Relaxed structures from a DFT study of interstitial H near the interface of pseudomorphic Al0.25Ga0.75N on GaN(0001)

They can include metastable forms and reference structures, such as a clean host or a free molecule. Learned potentials proposed many of the starting structures, and made any amorphous part.

A periodic cell (Al20Ga140HN160, charge +1), relaxed in r2SCAN:
321
Lattice="12.7344 0 0 0 11.0283 0 0 0 25.7721" pbc="T T T"
H 5.382 7.922 0.35
N 6.248 7.418 0.6
N 0.001 1.841 0.706
N 3.178 1.824 0.659
N 6.369 1.835 0.706
N 9.555 1.853 0.658
N 1.586 4.593 0.707
N 4.766 4.556 0.703
N 7.934 4.61 0.699
N 11.137 4.602 0.704
N 3.194 7.342 0.712
N 9.526 7.367 0.698
N 12.727 7.356 0.659
N 1.601 10.1 0.708
N 4.791 10.097 0.712
N 7.99 10.133 0.702
N 11.147 10.112 0.705
Ga 1.59 0.914 1.335
Ga 4.764 0.928 1.335
Ga 7.979 0.949 1.338
Ga 11.141 0.927 1.334
Ga 3.159 3.643 1.337
Ga 9.554 3.675 1.333
Ga 12.728 3.676 1.345
Ga 1.57 6.433 1.334
Ga 11.149 6.439 1.333
Ga 0.003 9.187 1.336
Ga 6.36 3.66 1.353
Ga 4.686 6.318 1.411
Ga 8.021 6.398 1.363
Ga 3.181 9.189 1.36
Ga 9.567 9.205 1.352
Ga 6.424 9.32 1.412
N 1.589 0.919 3.289
N 4.771 0.92 3.289
N 7.96 0.924 3.291
N 11.136 0.924 3.288
N 3.177 3.671 3.29
N 6.36 3.675 3.299
N 9.541 3.683 3.285
N 12.727 3.679 3.295
N 1.584 6.435 3.287
N 4.767 6.423 3.318
N 7.937 6.446 3.277
N 11.133 6.439 3.284
N 3.184 9.188 3.304
N 6.373 9.2 3.319
N 9.549 9.196 3.298
N 12.732 9.189 3.289
Ga 3.176 1.835 3.94
Ga 6.364 1.834 3.938
Ga 9.551 1.845 3.938
Ga 12.731 1.84 3.932
Ga 1.585 4.595 3.934
Ga 7.95 4.591 3.938
Ga 11.137 4.599 3.932
Ga 3.165 7.355 3.949
Ga 6.354 7.358 3.949
Ga 9.55 7.362 3.938
Ga 12.727 7.355 3.936
Ga 1.586 10.112 3.936
Ga 11.146 10.116 3.935
Ga 4.766 4.574 3.958
Ga 4.764 10.119 3.95
Ga 7.974 10.124 3.958
N 3.181 1.838 5.888
N 6.365 1.839 5.887
N 9.548 1.842 5.886
N 12.731 1.839 5.883
N 1.588 4.596 5.884
N 4.771 4.592 5.897
N 7.954 4.6 5.882
N 11.138 4.598 5.881
N 3.178 7.353 5.892
N 6.362 7.354 5.887
N 9.543 7.353 5.882
N 12.729 7.353 5.884
N 1.589 10.11 5.886
N 4.772 10.111 5.893
N 7.959 10.113 5.897
N 11.14 10.111 5.884
Ga 1.587 0.919 6.529
Ga 4.772 0.922 6.534
Ga 7.958 0.925 6.534
Ga 11.14 0.922 6.528
Ga 3.175 3.674 6.534
Ga 6.365 3.675 6.534
Ga 9.548 3.68 6.528
Ga 12.73 3.677 6.526
Ga 1.585 6.432 6.531
Ga 4.769 6.433 6.534
Ga 7.955 6.435 6.533
Ga 11.138 6.434 6.527
Ga 3.178 9.192 6.534
Ga 6.364 9.194 6.535
Ga 9.552 9.192 6.534
Ga 12.731 9.191 6.528
N 1.589 0.919 8.478
N 4.773 0.92 8.481
N 7.957 0.921 8.481
N 11.14 0.92 8.477
N 3.18 3.676 8.481
N 6.365 3.677 8.483
N 9.547 3.678 8.476
N 12.731 3.677 8.478
N 1.588 6.433 8.479
N 4.772 6.434 8.48
N 7.956 6.434 8.479
N 11.139 6.434 8.476
N 3.181 9.191 8.483
N 6.365 9.191 8.481
N 9.549 9.19 8.482
N 12.732 9.191 8.477
Ga 3.18 1.838 9.12
Ga 6.365 1.837 9.124
Ga 9.55 1.84 9.119
Ga 12.732 1.838 9.119
Ga 1.589 4.596 9.121
Ga 4.771 4.596 9.122
Ga 7.958 4.597 9.122
Ga 11.139 4.597 9.119
Ga 3.18 7.351 9.122
Ga 6.364 7.353 9.121
Ga 9.549 7.351 9.122
Ga 12.731 7.353 9.118
Ga 1.587 10.111 9.121
Ga 4.774 10.111 9.123
Ga 7.957 10.111 9.122
Ga 11.142 10.111 9.121
N 3.182 1.838 11.068
N 6.366 1.836 11.075
N 9.55 1.839 11.067
N 12.733 1.836 11.071
N 1.592 4.596 11.073
N 4.772 4.596 11.073
N 7.96 4.597 11.073
N 11.139 4.597 11.071
N 3.182 7.349 11.073
N 9.549 7.35 11.073
N 6.366 7.352 11.069
N 12.732 7.352 11.067
N 1.588 10.111 11.073
N 4.777 10.111 11.074
N 7.955 10.111 11.073
N 11.144 10.111 11.072
Ga 1.591 0.92 11.713
Ga 4.772 0.92 11.714
Ga 7.96 0.92 11.714
Ga 11.14 0.92 11.713
Ga 3.182 3.674 11.713
Ga 6.366 3.676 11.703
Ga 9.55 3.675 11.713
Ga 12.732 3.676 11.702
Ga 1.588 6.434 11.713
Ga 4.775 6.434 11.714
Ga 7.956 6.434 11.714
Ga 11.143 6.434 11.713
Ga 3.182 9.19 11.703
Ga 6.366 9.189 11.714
Ga 9.55 9.19 11.702
Ga 12.733 9.188 11.713
N -0.001 3.675 13.647
N 6.367 3.676 13.648
N 3.183 9.19 13.648
N 9.55 9.19 13.648
N 1.622 0.936 13.671
N 4.744 0.936 13.672
N 7.99 0.936 13.671
N 11.111 0.936 13.67
N 3.183 3.64 13.671
N 9.55 3.64 13.671
N 1.56 6.45 13.671
N 4.806 6.451 13.672
N 7.928 6.45 13.672
N 11.173 6.451 13.671
N 0 9.154 13.671
N 6.367 9.154 13.672
Ga 0 1.838 14.287
Al 3.183 1.837 14.274
Ga 6.367 1.838 14.286
Al 9.551 1.837 14.274
Ga 1.591 4.594 14.286
Ga 4.775 4.595 14.287
Ga 7.959 4.594 14.287
Ga 11.143 4.594 14.286
Al 0 7.352 14.274
Ga 3.183 7.352 14.287
Al 6.367 7.352 14.275
Ga 9.551 7.352 14.287
Ga 1.591 10.109 14.287
Ga 4.775 10.108 14.287
Ga 7.959 10.109 14.287
Ga 11.142 10.109 14.286
N 3.184 1.837 16.168
N 9.552 1.837 16.168
N 0.001 1.873 16.243
N 6.368 1.872 16.243
N 1.561 4.576 16.243
N 4.806 4.576 16.244
N 7.929 4.576 16.244
N 11.175 4.576 16.243
N 0.001 7.351 16.168
N 3.184 7.386 16.244
N 6.368 7.351 16.17
N 9.552 7.387 16.244
N 1.623 10.09 16.243
N 4.745 10.09 16.244
N 7.991 10.09 16.244
N 11.113 10.09 16.243
Ga 1.598 0.921 16.844
Ga 4.77 0.922 16.843
Ga 7.966 0.922 16.843
Ga 11.138 0.921 16.844
Al 0.001 3.675 16.84
Ga 3.183 3.667 16.843
Al 6.368 3.674 16.839
Ga 9.552 3.668 16.843
Ga 1.586 6.435 16.844
Ga 4.782 6.435 16.845
Ga 7.954 6.435 16.844
Ga 11.15 6.435 16.843
Ga 0.001 9.182 16.844
Al 3.184 9.189 16.84
Ga 6.368 9.182 16.845
Al 9.552 9.19 16.839
N 0.001 3.674 18.734
N 6.368 3.673 18.733
N 3.185 9.189 18.734
N 9.554 9.19 18.733
N 1.626 0.936 18.804
N 4.744 0.937 18.803
N 7.994 0.938 18.802
N 11.112 0.936 18.803
N 3.184 3.635 18.803
N 9.554 3.636 18.802
N 1.56 6.45 18.803
N 4.81 6.45 18.806
N 7.929 6.45 18.805
N 11.179 6.45 18.802
N 0.002 9.15 18.804
N 6.369 9.15 18.806
Ga 0.002 1.843 19.403
Al 3.184 1.836 19.402
Ga 6.369 1.841 19.401
Al 9.554 1.836 19.401
Ga 1.587 4.59 19.402
Ga 4.781 4.587 19.398
Ga 7.956 4.587 19.397
Ga 11.151 4.59 19.401
Al 0.003 7.351 19.402
Ga 3.183 7.357 19.4
Al 6.369 7.35 19.401
Ga 9.556 7.358 19.397
Ga 1.599 10.104 19.403
Ga 4.77 10.105 19.4
Ga 7.969 10.106 19.398
Ga 11.141 10.105 19.402
N 3.185 1.835 21.295
N 9.555 1.836 21.294
N 6.371 7.349 21.299
N 0.004 7.351 21.295
N 0.003 1.874 21.365
N 6.369 1.873 21.364
N 1.56 4.574 21.365
N 4.809 4.569 21.361
N 7.929 4.569 21.36
N 11.178 4.575 21.364
N 3.184 7.388 21.364
N 9.558 7.39 21.36
N 1.629 10.087 21.366
N 4.743 10.089 21.364
N 7.998 10.091 21.361
N 11.114 10.089 21.364
Ga 4.776 6.428 21.944
Ga 7.968 6.428 21.936
Ga 6.372 9.191 21.944
Ga 1.599 0.919 21.963
Ga 4.77 0.922 21.96
Ga 7.969 0.923 21.959
Ga 11.14 0.921 21.962
Al 0.002 3.673 21.964
Ga 3.182 3.664 21.961
Al 6.368 3.671 21.959
Ga 9.556 3.665 21.959
Ga 1.586 6.433 21.961
Ga 11.155 6.435 21.959
Ga 0.004 9.182 21.962
Al 3.186 9.188 21.965
Al 9.557 9.191 21.959
N 1.628 0.934 23.924
N 4.744 0.936 23.925
N 7.997 0.939 23.923
N 11.11 0.938 23.924
N 3.183 3.631 23.924
N 9.553 3.634 23.922
N 0 3.674 23.861
N 6.368 3.672 23.859
N 1.559 6.449 23.925
N 4.814 6.444 23.912
N 7.949 6.439 23.907
N 11.182 6.453 23.923
N 0.005 9.149 23.924
N 6.377 9.149 23.912
N 3.192 9.184 23.866
N 9.556 9.191 23.859
Al 6.398 7.333 24.408
Ga 0.002 1.84 24.523
Al 3.182 1.832 24.529
Ga 6.37 1.838 24.52
Al 9.556 1.838 24.528
Ga 1.587 4.588 24.523
Ga 4.777 4.583 24.513
Ga 7.958 4.582 24.507
Ga 11.149 4.592 24.52
Ga 3.182 7.347 24.514
Al 0.003 7.353 24.529
Ga 9.563 7.36 24.507
Ga 1.599 10.104 24.523
Ga 4.779 10.11 24.514
Ga 7.971 10.11 24.512
Ga 11.147 10.109 24.521

A periodic cell (Al20Ga140HN160, net moment 1 μB), relaxed in r2SCAN:
321
Lattice="12.7344 0 0 0 11.0283 0 0 0 25.7721" pbc="T T T"
N 3.006 7.513 0.589
N 3.182 1.838 0.661
N 6.376 1.8 0.698
N 9.547 1.832 0.66
N 12.721 1.86 0.702
N 4.805 4.528 0.706
N 1.604 4.598 0.701
N 7.964 4.585 0.711
N 11.146 4.6 0.704
H 3.999 7.329 0.696
N 6.383 7.333 0.673
N 0.006 7.357 0.654
N 9.572 7.36 0.699
N 4.762 10.1 0.704
N 7.95 10.087 0.708
N 11.13 10.112 0.703
N 1.547 10.16 0.693
Ga 4.768 0.919 1.337
Ga 7.976 0.897 1.337
Ga 11.136 0.924 1.335
Ga 1.574 0.955 1.337
Ga 3.178 3.656 1.35
Ga 9.566 3.66 1.337
Ga 12.732 3.685 1.347
Ga 1.56 6.418 1.342
Ga 8.029 6.425 1.343
Ga 11.161 6.437 1.335
Ga 12.72 9.193 1.333
Ga 6.419 3.594 1.354
Ga 6.356 9.185 1.353
Ga 9.55 9.191 1.351
Ga 3.125 9.311 1.359
Ga 5.164 6.163 1.531
N 1.593 0.921 3.291
N 4.777 0.914 3.291
N 7.967 0.912 3.291
N 11.145 0.918 3.289
N 0.008 3.678 3.296
N 3.19 3.668 3.299
N 6.376 3.664 3.303
N 9.559 3.67 3.291
N 1.606 6.431 3.282
N 7.969 6.429 3.295
N 11.156 6.432 3.288
N 0.003 9.186 3.287
N 3.183 9.192 3.292
N 6.368 9.181 3.301
N 9.554 9.185 3.3
N 4.812 6.406 3.353
Ga 0 1.839 3.937
Ga 3.183 1.827 3.944
Ga 6.375 1.819 3.944
Ga 9.557 1.833 3.94
Ga 1.598 4.591 3.941
Ga 7.972 4.586 3.944
Ga 11.149 4.594 3.936
Ga 0.007 7.353 3.937
Ga 3.186 7.355 3.927
Ga 9.569 7.35 3.942
Ga 1.583 10.113 3.941
Ga 4.779 10.108 3.943
Ga 7.967 10.107 3.941
Ga 11.146 10.109 3.935
Ga 4.779 4.543 3.991
Ga 6.408 7.367 3.986
N 0.003 1.836 5.888
N 3.186 1.833 5.893
N 6.371 1.831 5.893
N 9.554 1.835 5.89
N 1.598 4.593 5.89
N 4.781 4.582 5.918
N 7.963 4.591 5.893
N 11.147 4.593 5.887
N 0.008 7.349 5.886
N 3.194 7.348 5.876
N 9.558 7.348 5.891
N 6.379 7.35 5.915
N 1.594 10.106 5.889
N 4.779 10.105 5.891
N 7.963 10.105 5.891
N 11.146 10.106 5.887
Ga 1.592 0.915 6.532
Ga 4.778 0.915 6.536
Ga 7.965 0.914 6.534
Ga 11.146 0.915 6.53
Ga 0.003 3.674 6.531
Ga 3.18 3.667 6.544
Ga 6.379 3.665 6.546
Ga 9.558 3.672 6.532
Ga 1.599 6.431 6.529
Ga 4.78 6.429 6.538
Ga 7.973 6.426 6.544
Ga 11.151 6.429 6.531
Ga 0.002 9.187 6.53
Ga 3.187 9.186 6.531
Ga 6.372 9.194 6.543
Ga 9.556 9.187 6.533
N 1.593 0.916 8.483
N 4.778 0.916 8.486
N 7.962 0.916 8.485
N 11.145 0.916 8.482
N 0.003 3.674 8.485
N 3.184 3.672 8.491
N 6.372 3.671 8.494
N 9.555 3.673 8.483
N 1.597 6.431 8.48
N 4.778 6.43 8.486
N 7.965 6.429 8.49
N 11.147 6.431 8.482
N 0.002 9.187 8.481
N 3.186 9.186 8.483
N 6.37 9.189 8.49
N 9.554 9.187 8.486
Ga 0.002 1.834 9.122
Ga 3.185 1.833 9.124
Ga 6.37 1.831 9.127
Ga 9.554 1.835 9.121
Ga 1.594 4.594 9.124
Ga 4.777 4.592 9.126
Ga 7.966 4.592 9.129
Ga 11.145 4.593 9.122
Ga 0.004 7.35 9.119
Ga 3.186 7.349 9.125
Ga 6.371 7.35 9.123
Ga 9.556 7.349 9.125
Ga 1.592 10.107 9.122
Ga 4.777 10.107 9.126
Ga 7.962 10.108 9.126
Ga 11.146 10.108 9.122
N 0 1.834 11.076
N 3.183 1.836 11.074
N 6.367 1.833 11.08
N 9.551 1.837 11.072
N 1.594 4.596 11.078
N 4.773 4.595 11.079
N 7.962 4.595 11.081
N 11.14 4.595 11.076
N 3.184 7.348 11.078
N 9.552 7.348 11.078
N 0.001 7.351 11.07
N 6.367 7.351 11.073
N 1.589 10.109 11.076
N 4.777 10.109 11.079
N 7.957 10.109 11.079
N 11.145 10.109 11.076
Ga 1.592 0.918 11.714
Ga 4.773 0.918 11.717
Ga 7.961 0.918 11.716
Ga 11.141 0.919 11.714
Ga -0.001 3.675 11.703
Ga 3.183 3.673 11.715
Ga 6.367 3.674 11.705
Ga 9.551 3.672 11.716
Ga 1.59 6.433 11.715
Ga 4.777 6.433 11.716
Ga 7.958 6.433 11.716
Ga 11.145 6.433 11.714
Ga 0 9.187 11.714
Ga 3.183 9.189 11.704
Ga 6.367 9.187 11.716
Ga 9.551 9.189 11.704
N 12.732 3.676 13.65
N 1.62 0.937 13.673
N 4.742 0.936 13.676
N 7.988 0.937 13.675
N 11.109 0.937 13.673
N 3.181 3.64 13.674
N 9.548 3.64 13.675
N 6.365 3.676 13.652
N 1.558 6.451 13.674
N 4.804 6.451 13.675
N 7.925 6.451 13.675
N 11.171 6.451 13.674
N 3.181 9.19 13.651
N 6.365 9.154 13.675
N 9.548 9.19 13.65
N 12.732 9.154 13.673
Al 3.181 1.838 14.274
Ga 6.365 1.838 14.288
Al 9.548 1.838 14.275
Ga 12.731 1.838 14.286
Ga 1.589 4.595 14.287
Ga 4.773 4.595 14.288
Ga 7.956 4.595 14.288
Ga 11.14 4.595 14.287
Ga 3.181 7.352 14.288
Al 6.365 7.352 14.276
Ga 9.548 7.353 14.287
Al 12.731 7.352 14.274
Ga 1.589 10.109 14.287
Ga 4.772 10.109 14.288
Ga 7.957 10.109 14.288
Ga 11.139 10.109 14.286
N 3.179 1.84 16.168
N 9.546 1.839 16.169
N 6.363 1.875 16.245
N 12.729 1.875 16.242
N 1.556 4.578 16.244
N 4.802 4.579 16.245
N 7.923 4.578 16.245
N 11.168 4.578 16.243
N 3.179 7.389 16.245
N 6.362 7.353 16.17
N 9.545 7.389 16.244
N 12.729 7.353 16.168
N 1.618 10.093 16.243
N 4.74 10.092 16.245
N 7.985 10.092 16.244
N 11.105 10.092 16.243
Ga 1.593 0.925 16.841
Ga 4.765 0.924 16.843
Ga 7.96 0.923 16.845
Ga 11.131 0.923 16.843
Ga 3.179 3.67 16.843
Al 6.362 3.677 16.842
Ga 9.545 3.67 16.844
Al 12.728 3.677 16.838
Ga 1.58 6.438 16.843
Ga 4.777 6.438 16.845
Ga 7.948 6.437 16.845
Ga 11.142 6.437 16.842
Al 3.178 9.192 16.84
Ga 6.363 9.184 16.844
Al 9.545 9.191 16.84
Ga 12.728 9.185 16.84
N 6.361 3.679 18.735
N 12.726 3.678 18.729
N 3.176 9.194 18.733
N 9.542 9.192 18.733
N 1.618 0.944 18.798
N 4.736 0.942 18.801
N 7.985 0.939 18.803
N 11.102 0.94 18.801
N 3.179 3.64 18.801
N 9.543 3.639 18.802
N 1.55 6.454 18.802
N 4.801 6.455 18.805
N 7.917 6.454 18.804
N 11.165 6.454 18.799
N 6.361 9.152 18.802
N 12.725 9.155 18.797
Al 3.177 1.841 19.399
Ga 6.361 1.847 19.403
Al 9.544 1.84 19.402
Ga 12.726 1.847 19.4
Ga 1.579 4.59 19.395
Ga 4.775 4.594 19.403
Ga 7.947 4.594 19.404
Ga 11.14 4.594 19.401
Ga 3.175 7.362 19.399
Al 6.36 7.354 19.403
Ga 9.542 7.361 19.402
Al 12.722 7.356 19.393
Ga 1.585 10.112 19.393
Ga 4.766 10.11 19.396
Ga 7.957 10.107 19.403
Ga 11.128 10.109 19.401
N 3.177 1.843 21.29
N 9.542 1.84 21.292
N 6.357 7.354 21.297
N 12.716 7.359 21.281
N 1.607 10.102 21.35
N 6.361 1.879 21.364
N 12.723 1.881 21.359
N 1.55 4.573 21.354
N 4.801 4.58 21.366
N 7.919 4.578 21.364
N 11.167 4.579 21.36
N 3.17 7.397 21.365
N 9.539 7.393 21.363
N 4.739 10.097 21.355
N 7.981 10.091 21.364
N 11.098 10.093 21.36
Ga 1.56 6.433 21.933
Al 3.17 9.213 21.935
Ga 1.587 0.932 21.957
Ga 4.761 0.928 21.96
Ga 7.959 0.923 21.962
Ga 11.127 0.925 21.962
Ga 3.175 3.671 21.96
Al 6.362 3.678 21.964
Ga 9.544 3.669 21.963
Al 12.724 3.678 21.96
Ga 4.771 6.44 21.957
Ga 7.944 6.437 21.964
Ga 11.137 6.439 21.959
Ga 6.357 9.185 21.964
Al 9.541 9.193 21.963
Ga 12.722 9.188 21.956
N 3.163 9.23 23.823
N 4.732 0.943 23.921
N 7.988 0.936 23.921
N 11.101 0.942 23.92
N 1.616 0.957 23.915
N 3.179 3.642 23.924
N 9.545 3.635 23.923
N 6.361 3.679 23.861
N 12.727 3.683 23.855
N 1.519 6.447 23.889
N 4.778 6.466 23.936
N 7.91 6.452 23.927
N 11.163 6.456 23.917
N 6.353 9.145 23.93
N 9.54 9.192 23.857
N 12.723 9.155 23.916
Ga 3.118 7.391 24.393
Al 3.176 1.842 24.531
Ga 6.363 1.837 24.515
Al 9.545 1.837 24.532
Ga 12.723 1.852 24.521
Ga 1.58 4.594 24.515
Ga 4.772 4.596 24.511
Ga 7.953 4.59 24.523
Ga 11.14 4.596 24.521
Al 6.353 7.347 24.526
Ga 9.543 7.36 24.515
Al 12.715 7.358 24.523
Ga 1.573 10.13 24.511
Ga 4.759 10.112 24.516
Ga 7.953 10.104 24.525
Ga 11.127 10.111 24.522

A periodic cell (Al20Ga140HN160, charge -1), relaxed in r2SCAN:
321
Lattice="12.7344 0 0 0 11.0283 0 0 0 25.7721" pbc="T T T"
N 3.172 1.834 0.675
N 6.363 1.844 0.714
N 9.553 1.834 0.675
N 12.73 1.84 0.72
N 1.579 4.595 0.719
N 11.146 4.595 0.719
N 3.18 7.354 0.711
N 6.363 7.4 0.734
N 9.545 7.354 0.711
N 12.73 7.353 0.672
N 1.587 10.107 0.718
N 4.765 10.117 0.722
N 7.96 10.117 0.722
N 11.138 10.107 0.718
N 4.733 4.574 0.77
N 7.992 4.574 0.769
Ga 1.592 0.919 1.337
Ga 4.765 0.929 1.334
Ga 7.96 0.929 1.334
Ga 11.133 0.919 1.337
Ga 12.73 3.679 1.348
Ga 1.586 6.436 1.334
Ga 4.784 6.432 1.343
Ga 7.941 6.432 1.343
Ga 11.139 6.436 1.334
Ga 3.183 9.188 1.347
Ga 9.542 9.188 1.347
Ga 12.73 9.183 1.336
Ga 3.161 3.662 1.351
Ga 6.362 3.688 1.351
Ga 9.564 3.662 1.351
Ga 6.362 9.207 1.354
N 1.587 0.918 3.3
N 4.767 0.924 3.3
N 7.958 0.924 3.3
N 11.138 0.918 3.3
N 3.168 3.669 3.316
N 6.363 3.676 3.315
N 9.557 3.669 3.316
N 12.73 3.676 3.307
N 1.585 6.435 3.298
N 4.77 6.437 3.31
N 7.955 6.437 3.31
N 11.14 6.435 3.298
N 3.179 9.191 3.306
N 6.363 9.203 3.319
N 9.546 9.191 3.306
N 12.73 9.187 3.298
Ga 3.177 1.836 3.939
Ga 6.363 1.839 3.931
Ga 9.549 1.836 3.939
Ga 12.73 1.838 3.93
Ga 1.585 4.597 3.935
Ga 4.767 4.595 3.927
Ga 7.959 4.595 3.927
Ga 11.14 4.597 3.935
Ga 3.179 7.352 3.932
Ga 6.363 7.358 3.931
Ga 9.546 7.352 3.932
Ga 12.73 7.352 3.932
Ga 1.586 10.109 3.929
Ga 4.769 10.116 3.935
Ga 7.956 10.116 3.935
Ga 11.139 10.109 3.929
N 3.179 1.837 5.897
N 6.363 1.837 5.893
N 9.548 1.837 5.897
N 12.73 1.839 5.891
N 1.586 4.598 5.895
N 4.77 4.596 5.892
N 7.956 4.596 5.892
N 11.14 4.598 5.895
N 3.178 7.354 5.893
N 6.363 7.354 5.894
N 9.549 7.354 5.893
N 12.73 7.353 5.891
N 1.587 10.11 5.89
N 4.769 10.112 5.895
N 7.957 10.112 5.895
N 11.14 10.11 5.89
Ga 1.587 0.919 6.524
Ga 4.772 0.92 6.526
Ga 7.954 0.92 6.525
Ga 11.14 0.919 6.524
Ga 3.179 3.678 6.522
Ga 6.363 3.677 6.52
Ga 9.547 3.678 6.522
Ga 12.73 3.677 6.525
Ga 1.587 6.435 6.524
Ga 4.771 6.434 6.52
Ga 7.955 6.434 6.52
Ga 11.139 6.435 6.524
Ga 3.178 9.191 6.524
Ga 6.363 9.192 6.521
Ga 9.548 9.191 6.524
Ga 12.73 9.191 6.522
N 1.587 0.919 8.481
N 4.772 0.92 8.482
N 7.955 0.92 8.482
N 11.139 0.919 8.481
N 3.179 3.677 8.48
N 6.363 3.677 8.482
N 9.547 3.677 8.48
N 12.73 3.676 8.484
N 1.588 6.434 8.481
N 4.771 6.434 8.479
N 7.956 6.434 8.479
N 11.139 6.434 8.481
N 3.179 9.191 8.483
N 6.363 9.192 8.48
N 9.547 9.191 8.483
N 12.73 9.191 8.48
Ga 3.179 1.839 9.112
Ga 6.363 1.839 9.115
Ga 9.547 1.839 9.112
Ga 12.731 1.837 9.116
Ga 1.589 4.597 9.115
Ga 4.771 4.597 9.113
Ga 7.956 4.597 9.113
Ga 11.138 4.597 9.115
Ga 3.18 7.352 9.114
Ga 6.363 7.353 9.11
Ga 9.547 7.352 9.114
Ga 12.731 7.353 9.113
Ga 1.587 10.111 9.115
Ga 4.773 10.111 9.114
Ga 7.954 10.111 9.114
Ga 11.14 10.111 9.115
N 3.179 1.839 11.066
N 6.364 1.836 11.071
N 9.548 1.839 11.066
N 12.731 1.836 11.072
N 1.59 4.597 11.071
N 4.769 4.597 11.07
N 7.958 4.597 11.07
N 11.137 4.597 11.071
N 3.18 7.35 11.071
N 6.364 7.353 11.064
N 9.547 7.351 11.071
N 12.731 7.354 11.066
N 1.585 10.112 11.071
N 4.774 10.111 11.071
N 7.953 10.112 11.071
N 11.142 10.112 11.071
Ga 1.589 0.921 11.71
Ga 4.77 0.921 11.709
Ga 7.957 0.921 11.709
Ga 11.137 0.921 11.71
Ga 3.18 3.675 11.709
Ga 6.363 3.677 11.697
Ga 9.547 3.675 11.709
Ga 12.731 3.677 11.698
Ga 1.587 6.435 11.709
Ga 4.773 6.435 11.708
Ga 7.954 6.435 11.708
Ga 11.14 6.435 11.709
Ga 3.179 9.191 11.698
Ga 6.363 9.189 11.708
Ga 9.547 9.191 11.698
Ga 12.731 9.19 11.71
N 6.363 3.676 13.643
N 12.73 3.676 13.643
N 3.179 9.191 13.643
N 9.548 9.191 13.643
N 1.618 0.938 13.668
N 4.74 0.938 13.666
N 7.987 0.938 13.666
N 11.108 0.938 13.668
N 3.179 3.641 13.666
N 9.547 3.641 13.666
N 1.557 6.452 13.667
N 4.802 6.452 13.666
N 7.925 6.452 13.666
N 11.17 6.452 13.667
N 6.363 9.155 13.665
N 12.73 9.156 13.668
Al 3.18 1.839 14.273
Ga 6.363 1.838 14.286
Al 9.547 1.839 14.273
Ga 12.731 1.84 14.289
Ga 1.587 4.595 14.286
Ga 4.771 4.595 14.285
Ga 7.955 4.595 14.285
Ga 11.139 4.595 14.286
Ga 3.179 7.354 14.285
Al 6.364 7.353 14.271
Ga 9.548 7.354 14.285
Al 12.731 7.353 14.273
Ga 1.588 10.111 14.287
Ga 4.771 10.11 14.284
Ga 7.955 10.11 14.284
Ga 11.139 10.111 14.287
N 3.179 1.838 16.163
N 9.548 1.838 16.163
N 6.363 1.872 16.238
N 12.731 1.875 16.242
N 1.556 4.577 16.238
N 4.802 4.577 16.236
N 7.925 4.577 16.236
N 11.171 4.577 16.238
N 3.178 7.39 16.237
N 6.363 7.353 16.16
N 9.549 7.39 16.237
N 12.731 7.354 16.162
N 1.618 10.094 16.239
N 4.74 10.091 16.235
N 7.986 10.092 16.235
N 11.108 10.094 16.239
Ga 4.763 0.921 16.849
Ga 7.963 0.922 16.849
Ga 3.178 3.668 16.848
Al 6.363 3.675 16.84
Ga 9.548 3.668 16.848
Al 12.73 3.677 16.848
Ga 1.58 6.436 16.846
Ga 4.777 6.438 16.844
Ga 7.949 6.437 16.844
Ga 11.146 6.436 16.847
Al 3.179 9.193 16.841
Ga 6.363 9.184 16.846
Al 9.547 9.193 16.842
Ga 12.73 9.184 16.85
Ga 1.594 0.925 16.852
Ga 11.132 0.925 16.852
N 6.363 3.672 18.724
N 12.73 3.678 18.735
N 3.178 9.196 18.727
N 9.547 9.196 18.727
N 1.62 0.942 18.805
N 4.734 0.934 18.798
N 7.992 0.934 18.798
N 11.105 0.941 18.805
N 3.177 3.636 18.797
N 9.549 3.636 18.797
N 1.551 6.45 18.796
N 11.175 6.45 18.796
N 4.801 6.454 18.792
N 7.924 6.453 18.792
N 6.363 9.153 18.794
N 12.73 9.154 18.802
Al 3.181 1.84 19.416
Ga 6.363 1.837 19.403
Al 9.545 1.84 19.416
Ga 12.73 1.848 19.418
Ga 1.584 4.591 19.419
Ga 4.776 4.59 19.405
Ga 7.949 4.59 19.405
Ga 11.142 4.591 19.419
Ga 3.173 7.363 19.4
Al 6.363 7.353 19.4
Ga 9.553 7.363 19.4
Al 12.73 7.353 19.41
Ga 1.594 10.109 19.414
Ga 4.768 10.102 19.418
Ga 7.958 10.102 19.418
Ga 11.132 10.109 19.414
N 3.184 1.841 21.302
N 9.542 1.841 21.302
N 6.363 1.856 21.345
N 4.805 4.575 21.347
N 7.92 4.575 21.347
N 6.363 7.347 21.276
N 3.161 7.402 21.34
N 9.565 7.402 21.34
N 12.73 7.356 21.294
N 12.73 1.882 21.37
N 1.559 4.576 21.371
N 11.167 4.576 21.371
N 1.618 10.098 21.367
N 4.742 10.08 21.37
N 7.984 10.08 21.37
N 11.107 10.098 21.367
Ga 4.762 6.444 21.945
Ga 7.963 6.444 21.945
Ga 1.597 0.931 21.981
Ga 4.767 0.914 21.98
Ga 7.958 0.914 21.98
Ga 11.129 0.931 21.981
Ga 3.195 3.676 22
Al 6.363 3.659 21.951
Ga 9.53 3.676 22
Al 12.73 3.682 21.983
Ga 1.58 6.44 21.975
Ga 11.145 6.44 21.975
Al 3.176 9.191 21.974
Ga 6.363 9.155 22.004
Al 9.549 9.192 21.974
Ga 12.73 9.186 21.977
N 6.362 3.596 23.808
N 4.732 0.912 23.933
N 7.992 0.912 23.934
N 1.623 0.952 23.935
N 11.102 0.952 23.935
N 3.208 3.649 23.948
N 9.517 3.649 23.948
N 12.729 3.685 23.872
N 1.537 6.454 23.928
N 4.721 6.494 23.857
N 8.004 6.494 23.856
N 11.188 6.455 23.928
N 3.164 9.203 23.865
N 9.561 9.203 23.864
N 12.73 9.157 23.932
N 6.362 9.086 23.955
Al 3.193 1.85 24.544
Ga 6.363 1.82 24.522
Al 9.533 1.85 24.544
Ga 12.73 1.854 24.535
Ga 1.603 4.592 24.532
Ga 11.122 4.592 24.532
Ga 3.158 7.367 24.518
Ga 9.567 7.367 24.518
Al 12.73 7.354 24.542
Ga 1.591 10.12 24.534
Ga 4.78 10.074 24.535
Ga 7.945 10.074 24.535
Ga 11.134 10.12 24.534
Ga 4.876 4.656 24.566
Ga 7.849 4.656 24.565
Al 6.363 7.19 24.587
H 6.362 5.535 25.191
